Relaxed structures: amorphous Si6Sb5Te49Se40

A learned potential made each cell by melting and quenching, and DFT then relaxed it at 0 K.

A cell of the glass, with its volume free (Sb4Se39Si6Te48), relaxed in r2SCAN+rVV10:
97
Lattice="14.8095 0 0 0 14.8095 0 0 0 14.8095" pbc="T T T"
Te 14.094 4.929 0
Te 3.003 3.44 0.056
Te 6.859 0.583 0.176
Te 6.457 8.498 0.309
Te 10.738 2.342 0.399
Te 13.991 2.205 0.535
Te 14.748 10.223 0.577
Te 9.377 11.811 0.587
Te 6.771 4.382 0.823
Se 13.077 13.845 1.058
Te 11.533 5.032 1.315
Te 11.367 8.346 1.579
Sb 5.103 11.409 1.612
Se 8.478 9.355 1.659
Se 13.931 8.006 1.814
Te 11.785 11.188 1.871
Te 5.495 6.476 2.164
Se 0.982 1.913 2.324
Se 3.284 13.23 2.255
Te 8.166 0.048 2.481
Se 3.378 9.662 2.483
Te 9.004 4.239 3.037
Se 0.087 11.43 3.186
Si 2.302 11.508 3.386
Te 4.052 3.994 3.68
Te 1.883 5.804 3.651
Se 6.395 11.763 3.866
Se 11.569 14.228 4.147
Te 7.034 1.946 4.161
Te 12.766 5.143 4.239
Sb 7.141 9.346 4.372
Te 12.039 2.009 4.459
Te 10.986 7.881 4.497
Te 0.026 2.576 4.677
Se 1.705 0.576 4.98
Se 9.589 10.021 5.021
Te 7.787 5.734 5.068
Se 5.278 0.228 5.169
Te 3.113 7.706 5.202
Se 2.866 11.684 5.62
Se 14.539 9.339 6.007
Se 4.392 4.04 6.199
Te 10.974 13.054 6.31
Se 14.232 5.665 6.355
Te 8.272 13.705 6.542
Se 14.455 13.066 6.581
Se 5.82 9.747 6.684
Si 0.924 11.16 6.715
Te 8.617 1.58 7.132
Te 9.387 4.986 7.128
Se 2.267 0.535 7.243
Sb 4.697 1.6 7.276
Se 10.829 7.255 7.349
Se 2.379 7.001 7.575
Te 6.328 7.532 7.758
Si 0.682 8.518 7.905
Si 12.779 6.173 7.996
Se 12.589 0.625 8.436
Si 13.781 13.482 8.711
Se 1.524 10.469 8.819
Se 9.371 10.361 8.929
Se 11.956 4.427 9.224
Se 0.526 3.141 9.257
Se 13.947 7.597 9.402
Se 12.679 11.659 9.431
Te 4.734 13.755 9.4
Te 7.26 11.956 9.559
Se 8.872 1.753 9.734
Te 8.032 8.435 9.801
Si 14.093 1.317 9.998
Se 7.006 3.124 10.152
Se 7.931 5.362 10.225
Se 0.549 14.234 10.246
Te 3.772 4.973 10.303
Te 2.904 2.348 10.603
Se 9.905 13.625 10.609
Sb 13.827 4.454 11.106
Te 5.072 9.759 11.275
Te 5.226 0.583 11.534
Te 2.051 6.559 11.73
Te 12.062 12.753 11.764
Se 13.075 2.072 11.892
Te 11.101 6.811 11.958
Se 7.173 6.275 12.263
Te 7.006 11.476 12.378
Te 11.642 9.487 12.558
Se 8.593 14.064 12.563
Se 14.151 9.402 12.822
Te 3.103 10 13.235
Te 8.581 2.553 13.57
Se 5.048 4.102 13.554
Te 4.005 13.918 13.615
Te 9.261 6.041 13.851
Se 3.115 7.519 13.902
Te 1.864 0.802 14.144
Te 14.635 12.981 14.076
Te 10.812 14.162 14.248

A cell of the glass, with its volume free (Sb6Se40Si6Te49), relaxed in r2SCAN+rVV10:
101
Lattice="15.0075 0 0 0 15.0075 0 0 0 15.0075" pbc="T T T"
Se 13.109 0.964 0.52
Te 13.455 7.347 0.724
Se 8.108 13.301 0.802
Si 2.242 6.98 1.026
Se 3.796 13.74 1.018
Te 13.398 13.551 1.331
Te 6.882 3.594 1.49
Se 1.188 5.004 1.54
Te 10.519 10.287 1.537
Se 4.373 6.73 1.798
Te 11.292 6.036 1.986
Se 12.409 3.742 2.084
Se 1.708 8.931 2.144
Sb 5.88 0.166 2.158
Te 9.971 14.294 2.281
Se 7.77 7.638 2.728
Se 4.942 2.604 2.773
Se 5.19 10.416 2.766
Si 3.814 8.614 3.04
Te 12.908 10.467 3.02
Si 2.987 13.975 3.109
Se 8.66 3.263 3.334
Se 1.625 0.805 3.361
Si 7.14 9.628 3.734
Se 8.644 11.262 3.658
Se 12.999 14.48 3.781
Se 1.708 12.306 3.979
Te 8.389 0.823 4.079
Te 13.879 3.41 4.338
Se 4.938 14.121 4.327
Sb 11.034 7.988 4.613
Si 7.547 6.966 4.91
Se 5.908 5.395 5.004
Te 12.04 12.26 4.981
Se 11.52 2.762 5.166
Sb 1.304 7.134 5.228
Se 3.608 8.314 5.267
Sb 0.577 14.321 5.257
Se 1.989 4.414 5.72
Se 14.918 9.741 5.684
Se 9.489 6.132 5.752
Se 12.953 6.648 5.779
Se 6.969 8.921 5.923
Te 5.96 1.823 6.425
Te 7.568 12.905 6.419
Se 11.103 9.86 6.622
Se 2.731 0.365 6.699
Se 14.648 2.279 6.828
Se 4.811 11.786 6.826
Te 10.056 14.28 6.851
Te 1.259 11.191 7.412
Te 12.261 1.912 7.476
Te 5.666 5.619 7.525
Sb 13.275 8.638 7.463
Se 1.607 7.316 7.821
Si 1.641 5.005 7.865
Te 7.382 3.557 8.148
Te 6.7 14.86 8.243
Te 3.344 13.692 8.407
Te 9.93 7.675 8.666
Se 14.679 5.291 8.988
Se 3.173 3.908 9.133
Te 5.089 10.629 9.091
Se 11.496 3.728 9.363
Se 8.898 11.318 9.389
Te 10.595 13.135 9.434
Te 14.051 14.722 9.513
Te 14.561 11.212 9.592
Te 8.853 5.657 10.267
Te 14.091 3.358 10.595
Te 11.086 9.327 10.59
Te 6.63 12.507 10.595
Te 9.971 1.665 10.699
Te 1.719 14.86 10.671
Se 5.231 1.481 10.791
Te 6.478 6.911 10.941
Se 12.965 7.586 11.094
Te 1.941 2.944 11.239
Te 0.035 9.11 11.296
Te 4.467 14.244 11.998
Te 8.93 14.272 12.023
Te 13.167 14.961 12.126
Te 6.626 2.882 12.352
Te 0.902 5.662 12.454
Te 2.923 11.488 12.452
Te 8.489 10.129 12.809
Se 10.674 2.895 12.873
Te 13.662 12.452 13.187
Se 6.769 6.666 13.481
Te 4.555 9.566 13.653
Te 4.566 4.143 13.849
Se 0.862 1.97 13.877
Se 1.849 7.654 13.897
Te 9.152 7.671 13.887
Te 7.467 0.339 14.237
Te 12.02 9.234 14.328
Te 1.173 12.651 14.384
Se 6.652 10.782 14.485
Sb 14.565 4.322 14.61
Te 10.527 1.208 14.887
Te 3.148 2.096 14.991

A cell of the glass, with its volume free (Sb4Se40Si6Te49), relaxed in r2SCAN+rVV10:
99
Lattice="14.9447 0 0 0 14.9447 0 0 0 14.9447" pbc="T T T"
Te 5.858 2.666 0.169
Te 12.867 10.345 0.423
Te 4.176 8.477 0.634
Se 6.581 13.995 0.813
Se 11.305 4.933 0.872
Te 5.935 6.345 0.956
Te 2.129 11.039 1.054
Si 13.543 4.607 1.271
Te 10.299 10.537 1.578
Se 9.75 1.737 2.001
Se 14.787 6.413 1.959
Te 6.21 11.682 2.038
Te 13.705 14.004 2.029
Te 1.597 0.885 2.63
Se 13.401 2.784 2.643
Si 11.186 3.39 2.572
Te 3.728 12.522 2.806
Se 9.612 7.374 2.986
Se 3.566 5.514 3.176
Se 10.269 13.521 3.256
Se 7.309 4.308 3.602
Te 0.2 12.145 3.615
Se 3.811 1.716 3.69
Se 5.858 9.165 3.764
Se 7.009 0.299 4.075
Si 9.028 5.562 4.291
Se 14.3 6.674 4.262
Se 2.157 9.173 4.282
Te 13.233 9.046 4.39
Sb 9.54 0.786 4.478
Si 3.191 3.734 4.584
Se 10.862 4.243 4.683
Sb 5.607 6.088 4.764
Si 9.572 8.372 5.025
Se 8.606 10.447 5.015
Se 0.981 3.812 5.12
Si 4.212 9.675 5.204
Te 10.925 11.95 5.166
Te 14.918 1.138 5.397
Te 13.755 13.321 5.712
Se 4.109 11.909 5.933
Sb 2.094 7.161 5.959
Se 8.499 6.724 6.245
Se 11.558 8.329 6.157
Se 4.59 4.155 6.334
Te 6.181 0.75 6.453
Se 1.931 0.466 6.839
Se 4.319 8.268 7.008
Te 14.841 10.36 7.188
Se 7.849 2.426 7.28
Te 10.526 14.149 7.265
Te 7.454 13.012 7.621
Se 0.318 7.899 7.737
Te 1.145 4.392 8.092
Se 11.728 2.773 8.225
Te 4.909 11.852 8.38
Te 8.71 10.47 8.622
Te 11.38 11.357 8.822
Te 11.393 5.201 8.852
Te 9.561 1.304 9.044
Sb 1.035 1.613 9.012
Te 7.047 5.164 9.066
Te 1.384 11.55 9.227
Se 3.618 1.597 9.52
Te 4.32 5.581 9.778
Se 7.621 14.219 9.796
Se 12.047 9.077 9.866
Te 8.502 7.172 10.391
Te 13.302 14.269 10.719
Te 1.365 4.824 10.896
Se 8.036 10.846 10.992
Te 3.987 14.514 11.022
Se 14.465 6.601 11.136
Se 6.92 1.93 11.283
Se 6.463 8.483 11.27
Se 0.645 10.287 11.305
Se 0.759 14.751 11.434
Se 11.596 1.179 11.502
Te 12.29 5.336 11.466
Te 2.78 8.814 11.452
Te 7.862 4.244 11.896
Se 5.006 6.637 12.014
Te 10.63 9.334 12.06
Te 4.597 10.987 12.549
Te 4.726 2 12.635
Te 12.935 12.31 13.045
Te 9.739 13.14 13.22
Te 6.929 13.507 13.299
Se 10.748 0.497 13.592
Te 2.518 12.438 13.601
Te 12.517 8.114 13.775
Te 1.992 7.802 14.004
Se 14.5 4.172 14.19
Se 8.188 3.284 14.412
Te 14.657 14.208 14.36
Te 8.247 6.903 14.485
Te 8.51 9.665 14.611
Te 2.06 4.071 14.789
Te 2.363 1.328 14.867

A cell of the glass, with its volume free (Sb6Se40Si6Te49), relaxed in r2SCAN+rVV10:
101
Lattice="14.9647 0 0 0 14.9647 0 0 0 14.9647" pbc="T T T"
Si 9.443 4.69 0.182
Te 14.723 1.603 0.261
Se 2.59 13.979 0.602
Si 6.335 6.111 0.729
Se 11.442 3.868 0.839
Te 1.54 6.249 0.922
Te 13.288 10.633 0.997
Se 5.1 7.97 1.078
Se 8.494 6.374 1.437
Se 2.092 2.256 1.455
Se 5.323 4.407 1.847
Si 7.128 2.961 1.861
Se 6.037 0.983 2.119
Te 12.165 6.964 2.242
Te 4.221 12.765 2.229
Se 9.749 0.098 2.251
Te 13.359 0.395 2.438
Se 9.237 10.015 2.375
Te 1.575 4.31 2.896
Te 2.075 10.064 2.886
Sb 10.916 2.383 3.055
Si 7.721 0.008 3.363
Sb 1.206 14.958 3.392
Se 7.227 12.737 3.513
Se 8.488 3.483 3.582
Te 7.258 8.912 3.62
Te 0.271 8.018 3.676
Te 11.189 9.128 3.78
Se 12.875 5.469 4.094
Se 3.763 14.17 4.334
Te 11.131 12.846 4.616
Se 0.149 12.928 4.826
Te 4.829 6.906 5.033
Te 3.469 10.322 5.21
Se 1.862 1.684 5.342
Se 7.72 0.649 5.532
Te 5.571 4.25 5.528
Se 14.03 9.344 5.505
Te 10.305 6.14 5.625
Te 14.603 2.742 5.91
Se 7.887 9.852 5.936
Te 11.118 0.366 5.952
Sb 7.879 12.934 6.043
Te 2.189 12.708 6.265
Te 2.009 6.774 6.355
Te 11.435 3.861 6.817
Te 12.014 12.012 7.163
Se 8.315 6.317 7.257
Te 14.233 7.095 7.343
Te 5.718 8.741 7.268
Te 13.462 0.767 7.441
Te 11.372 9.378 7.386
Se 5.559 12.993 7.392
Te 9.384 2.688 8.173
Te 5.448 3.905 8.2
Te 0.336 11.474 8.447
Te 2.659 3.694 8.6
Te 3.339 7.445 8.721
Te 2.183 1.022 8.86
Te 6.42 11.147 8.98
Te 14.483 4.804 9.153
Si 9.196 7.141 9.198
Se 9.548 9.403 9.273
Te 10.409 14.505 9.468
Sb 0.572 8.624 9.706
Se 11.077 6.106 9.861
Te 6.76 0.341 10.478
Se 7.377 6.645 10.514
Se 1.328 12.566 10.458
Te 4.257 10.692 10.622
Sb 9.831 3.863 10.762
Se 11.501 12.559 10.801
Se 13.337 9.438 10.884
Se 0.556 6.256 11.01
Se 5.581 2.384 11.322
Te 12.545 3.123 11.344
Te 14.211 14.272 11.477
Te 1.676 0.721 11.648
Te 9.308 0.676 11.748
Se 2.316 8.814 11.97
Se 9.774 11.477 12.021
Te 0.675 3.364 12.698
Si 8.019 6.86 12.712
Te 13.51 7.645 12.801
Te 5.949 12.942 12.856
Te 12.321 0.978 13.123
Se 3.133 4.097 13.144
Se 10.05 5.84 13.218
Se 6.234 5.623 13.44
Sb 5.335 8.868 13.472
Se 7.974 8.985 13.491
Te 4.405 1.99 13.636
Te 0.714 9.161 13.929
Te 1.55 12.133 14.065
Se 11.879 9.173 14.439
Te 9.704 12.343 14.372
Se 14 12.551 14.391
Se 7.649 13.948 14.479
Se 14.522 5.355 14.581
Se 4.97 11.205 14.552
Se 8.118 2.87 14.756

A cell of the glass, with its volume free (Sb4Se40Si6Te49), relaxed in r2SCAN+rVV10:
99
Lattice="14.9987 0 0 0 14.9987 0 0 0 14.9987" pbc="T T T"
Te 1.749 12.671 0.237
Si 6.8 3.603 0.442
Se 12.161 6.706 0.785
Te 7.773 5.922 0.927
Se 11.835 10.864 0.901
Te 13.631 14.478 0.908
Te 3.039 14.923 1.196
Te 3.603 4.337 1.719
Te 11.29 0.904 1.837
Te 13.835 8.338 1.892
Se 5.555 2.721 2.15
Se 1.017 7.1 2.296
Se 3.904 10.159 2.384
Te 10.028 13.473 2.371
Te 5.529 8.23 2.503
Te 0.764 11.398 2.508
Te 13.12 12.263 2.789
Se 4.749 13.884 2.863
Te 11.186 5.881 3.045
Se 12.672 3.728 3.134
Se 9.07 2.163 3.246
Te 0.401 0.904 3.453
Te 4.041 6.097 3.73
Se 10.233 9.224 3.792
Te 8.051 14.976 3.773
Te 0.126 5.883 4.5
Se 8.937 11.097 4.457
Te 7.799 6.053 4.921
Te 3.135 10.551 5.038
Te 3.539 13.337 5.014
Se 13.377 0.79 5.076
Se 3.818 2.71 5.336
Si 12.74 3.014 5.344
Te 6.513 10.482 5.257
Te 1.676 1.579 5.911
Se 10.922 8.552 5.933
Te 10.25 6.01 6.116
Se 0.612 7.787 6.116
Te 5.78 1.181 6.203
Se 10.578 2.746 6.178
Te 13.423 10.729 6.353
Se 13.949 4.231 6.731
Se 2.858 7.463 6.834
Te 0.08 12.823 6.881
Te 8.077 13.907 6.908
Te 10.859 13.74 7.045
Te 6.369 6.725 7.236
Te 6.802 3.376 7.545
Se 2.256 11.621 7.476
Te 7.222 9.38 7.669
Te 2.396 5.359 8.294
Si 11.149 2.876 8.406
Te 5.231 12.383 8.637
Te 12.62 9.806 8.864
Se 12.907 1.544 8.988
Se 7.76 12.534 9.078
Se 11.469 4.992 9.21
Se 4.547 14.774 9.177
Se 9.439 1.764 9.458
Se 11.107 13.342 9.537
Te 0.211 9.169 9.62
Te 5.424 3.161 9.906
Te 4.446 6.075 10.115
Se 9.635 7.958 10.097
Te 3.47 8.932 10.06
Te 0.127 6.209 10.208
Si 11.239 0.545 10.25
Sb 9.035 5.425 10.335
Te 0.529 3.246 10.5
Te 0.865 14.455 10.458
Se 7.137 10.439 11.416
Te 0.574 11.767 11.404
Te 3.388 14.668 11.487
Si 8.232 8.48 11.815
Sb 12.153 3.924 12.062
Se 6.845 6.71 12.084
Te 2.538 3.291 12.303
Se 13.384 6.405 12.278
Te 13.03 12.024 12.265
Sb 7.522 2.345 12.428
Se 4.028 9.732 12.43
Se 6.54 14.897 12.396
Se 11.314 0.747 12.462
Se 9.911 5.02 12.742
Se 9.602 12.757 13.206
Te 2.272 6.359 13.347
Si 8.184 11.005 13.393
Te 14.089 1.403 13.538
Se 5.566 3.726 13.536
Se 9.351 9.064 13.743
Te 2.041 9.154 13.917
Se 14.982 5.911 14.13
Se 1.433 2.249 14.437
Te 13.675 10.06 14.355
Se 12.752 3.313 14.585
Sb 7.74 14.034 14.567
Te 5.814 7.466 14.721
Se 8.56 2.285 14.914
Se 6.598 11.67 14.875

A cell of the glass, with its volume free (Sb6Se40Si6Te49), relaxed in r2SCAN+rVV10:
101
Lattice="14.9967 0 0 0 14.9967 0 0 0 14.9967" pbc="T T T"
Te 2.36 13.888 0.102
Si 9.235 0.449 0.27
Te 4.984 8.91 0.402
Se 12.943 12.721 0.559
Se 8.546 13.252 0.583
Te 13.118 1.977 0.673
Se 10.524 4.848 0.834
Te 9.081 8.911 1.026
Se 4.948 4.401 1.106
Si 0.559 6.148 1.334
Te 4.736 14.068 1.587
Te 14.552 11.12 1.74
Se 1.26 4.051 1.929
Sb 8.609 3.314 2.015
Te 13.757 14.734 2.104
Se 10.251 1.266 2.153
Se 11.986 8.237 2.318
Se 4.494 10.468 2.373
Te 6.425 5.772 2.58
Sb 4.04 2.346 2.807
Se 0.504 7.389 3.244
Se 6.48 1.895 3.677
Si 13.289 7 3.739
Se 12.805 4.802 3.754
Se 7.321 12.91 4.009
Te 3.436 14.515 4.045
Se 11.905 11.61 4.073
Se 0.196 1.558 4.248
Te 5.634 9.29 4.347
Si 11.533 9.396 4.259
Te 4.273 6.854 4.424
Sb 0.284 4.154 4.554
Se 9.281 14.051 4.683
Te 9.248 6.578 4.765
Se 9.234 3.725 4.86
Se 3.565 3.873 4.856
Se 9.36 9.249 4.893
Sb 6.633 4.095 5.091
Te 14.863 12.671 5.413
Se 11.559 1.286 5.509
Se 13.008 8.242 5.645
Se 1.495 9.6 5.782
Te 5.624 13.608 5.874
Te 3.598 11.125 6.016
Sb 10.147 12.063 6.215
Sb 13.924 0.989 6.481
Te 2.314 7.425 6.85
Te 2.06 13.411 7.002
Te 8.066 0.65 7.144
Se 14.251 3.566 7.223
Se 4.959 2.606 7.335
Te 10.199 5.961 7.353
Te 13.602 11.472 7.561
Se 11.879 13.355 7.836
Te 10.534 1.785 7.995
Se 7.051 9.993 8.105
Te 7.607 12.59 8.056
Te 10.81 8.535 8.3
Se 5.878 6.486 8.439
Te 1.445 2.31 8.496
Te 3.961 4.659 8.641
Te 0 7.194 8.579
Se 6.416 1.54 9.012
Te 4.567 13.892 9.353
Te 7.917 5.31 9.578
Te 8.637 9.079 9.926
Te 2.796 11.821 9.953
Te 14.083 2.456 10.055
Se 2.758 0.591 10.384
Te 2.084 6.854 10.419
Te 9.079 2.532 10.66
Te 13.026 8.475 10.764
Te 5.306 8.791 10.756
Te 11.455 12.262 10.765
Te 14.222 12.558 11.042
Te 12.006 5.331 11.127
Te 4.272 2.552 11.411
Se 8.078 12.856 11.809
Se 11.238 3.041 11.999
Se 0.853 5.296 12.035
Te 6.612 4.662 12.067
Se 0.273 1.435 12.155
Se 7.253 0.021 12.258
Te 3.959 10.757 12.255
Te 4.729 6.684 12.543
Te 10.842 7.519 12.489
Se 14.802 8.971 12.632
Se 10.907 11.201 13.15
Te 5.013 14.085 13.215
Te 14.262 14.189 13.245
Se 10.655 0.03 13.497
Si 0.28 6.944 13.518
Si 9.578 13.011 13.551
Se 4.295 1.49 13.758
Te 7.283 9.871 14.229
Te 0.552 2.717 14.535
Se 7.656 2.002 14.836
Te 8.864 6.384 14.757
Se 13.702 6.134 14.984
Se 2.036 7.24 14.981
Te 1.664 11.217 14.991
